Relaxed structures: Si0.28125Ge0.71875/Si on Si0.5Ge0.5(001)

Each layer is strained to the substrate's lattice, and an alloy is one quasirandom cell.

A superlattice of the two layers (Ge33Si63), relaxed in r2SCAN:
96
Lattice="7.8362 0 0 0 7.8362 0 0 0 32.885" pbc="T T T"
Si 0.005 0.007 0.704
Ge 3.914 0 0.715
Ge 0.002 3.912 0.66
Si 3.915 3.919 0.673
Si 1.93 0.023 2.083
Ge 1.98 3.893 2.082
Ge 5.856 3.922 2.071
Si 5.906 7.834 2.061
Si 1.957 1.932 3.46
Ge 5.878 1.925 3.467
Ge 1.93 5.904 3.473
Ge 5.907 5.912 3.483
Ge 0.031 1.949 4.876
Ge 3.886 1.941 4.875
Si 0.006 5.886 4.886
Ge 3.913 5.893 4.884
Ge 0.004 3.948 6.274
Ge 3.914 3.921 6.299
Ge 0.032 7.805 6.312
Ge 3.887 7.832 6.335
Ge 1.95 3.934 7.73
Ge 5.887 3.93 7.726
Si 1.959 7.821 7.731
Ge 5.878 7.825 7.726
Ge 1.955 1.928 9.111
Ge 5.882 1.955 9.137
Ge 1.959 5.91 9.168
Ge 5.877 5.882 9.194
Ge 0.006 1.92 10.562
Ge 3.912 1.974 10.56
Si 0.01 5.915 10.566
Si 3.908 5.867 10.566
Ge 0.012 3.943 11.916
Si 3.906 3.947 11.921
Si 0.005 7.812 11.97
Ge 3.914 7.808 11.976
Si 1.931 0.011 13.344
Ge 1.983 3.906 13.344
Ge 5.853 3.933 13.308
Si 5.906 7.823 13.321
Si 1.958 1.932 14.705
Ge 5.877 1.934 14.7
Ge 1.933 5.905 14.749
Ge 5.904 5.904 14.745
Ge 3.891 1.944 16.121
Ge 0.026 1.957 16.119
Si 0 5.879 16.157
Ge 3.919 5.892 16.16
Si 3.914 0.008 17.536
Si 0.004 3.935 17.495
Si 3.914 3.91 17.506
Si 0.003 7.818 17.502
Si 5.884 0.004 18.845
Si 1.957 3.92 18.841
Si 5.879 3.914 18.832
Si 1.952 7.834 18.853
Si 1.953 1.961 20.182
Si 5.883 1.962 20.181
Si 1.959 5.874 20.186
Si 5.877 5.874 20.174
Si 0 1.961 21.523
Si 3.918 1.96 21.513
Si 3.92 5.876 21.517
Si 7.834 5.874 21.518
Si 3.919 0.001 22.852
Si 3.919 3.917 22.854
Si 7.835 3.919 22.858
Si 7.835 7.835 22.855
Si 1.96 0 24.191
Si 5.876 0 24.192
Si 1.959 3.918 24.192
Si 5.877 3.918 24.193
Si 1.959 1.96 25.529
Si 5.877 1.96 25.53
Si 1.959 5.876 25.529
Si 5.877 5.876 25.529
Si -0.001 1.958 26.867
Si 3.919 1.962 26.867
Si 0 5.877 26.867
Si 3.918 5.874 26.866
Si 0 0 28.206
Si -0.001 3.918 28.204
Si 3.919 3.919 28.211
Si 3.919 7.835 28.195
Si 1.966 0 29.534
Si 1.954 3.918 29.545
Si 5.882 3.92 29.548
Si 5.87 7.834 29.537
Si 1.962 1.953 30.877
Si 5.874 1.953 30.876
Si 1.959 5.883 30.876
Si 5.877 5.883 30.886
Si 7.835 1.925 32.203
Si 3.919 1.975 32.217
Si 0.005 5.911 32.215
Si 3.913 5.862 32.217
